Relaxed structures: CF on WTe2

In the stack, the two sheets are strained by up to about 3% to share a cell.

The stack (C26F26Te14W7), relaxed in r2SCAN+rVV10:
73
Lattice="9.3285 0 0 4.6643 8.0787 0 0 0 24.1253" pbc="T T F"
Te 3.998 0.769 6.993
Te 9.995 1.923 6.994
Te 6.663 3.077 6.994
Te 3.332 4.232 6.993
Te 9.328 5.386 6.994
Te 5.997 6.54 6.994
Te 11.994 7.694 6.994
W 0 0 8.799
W 5.997 1.154 8.799
W 2.665 2.308 8.799
W 8.662 3.462 8.8
W 5.331 4.616 8.799
W 11.327 5.77 8.8
W 7.996 6.925 8.799
Te 3.997 0.77 10.603
Te 9.996 1.924 10.604
Te 6.663 3.077 10.605
Te 3.332 4.231 10.604
Te 9.329 5.386 10.605
Te 5.997 6.54 10.605
Te 11.993 7.694 10.605
F 4.257 0.377 13.89
F 6.768 0.999 13.887
F 9.278 1.62 13.889
F 2.463 2.242 13.886
F 4.974 2.863 13.886
F 7.487 3.484 13.889
F 9.998 4.105 13.887
F 3.18 4.729 13.89
F 5.692 5.348 13.887
F 8.202 5.97 13.888
F 10.714 6.592 13.887
F 13.227 7.213 13.887
F 6.41 7.835 13.887
C 4.257 0.377 15.269
C 6.768 0.999 15.266
C 9.279 1.62 15.268
C 2.463 2.242 15.265
C 4.974 2.863 15.266
C 7.486 3.484 15.268
C 9.998 4.105 15.266
C 3.18 4.728 15.269
C 5.692 5.348 15.266
C 8.203 5.97 15.267
C 10.715 6.592 15.266
C 13.227 7.213 15.266
C 6.41 7.835 15.266
C 0.31 0.17 15.748
C 2.822 0.791 15.748
C 5.333 1.413 15.749
C 7.845 2.034 15.749
C 10.356 2.655 15.748
C 3.539 3.278 15.748
C 6.051 3.898 15.748
C 8.562 4.52 15.748
C 11.074 5.142 15.749
C 4.257 5.763 15.749
C 6.768 6.384 15.748
C 9.279 7.006 15.749
C 11.791 7.628 15.748
F 0.31 0.17 17.125
F 2.821 0.791 17.126
F 5.333 1.413 17.126
F 7.845 2.035 17.126
F 10.357 2.655 17.125
F 3.539 3.277 17.125
F 6.05 3.899 17.125
F 8.562 4.52 17.125
F 11.073 5.142 17.126
F 4.257 5.764 17.126
F 6.768 6.384 17.125
F 9.28 7.005 17.126
F 11.791 7.628 17.125
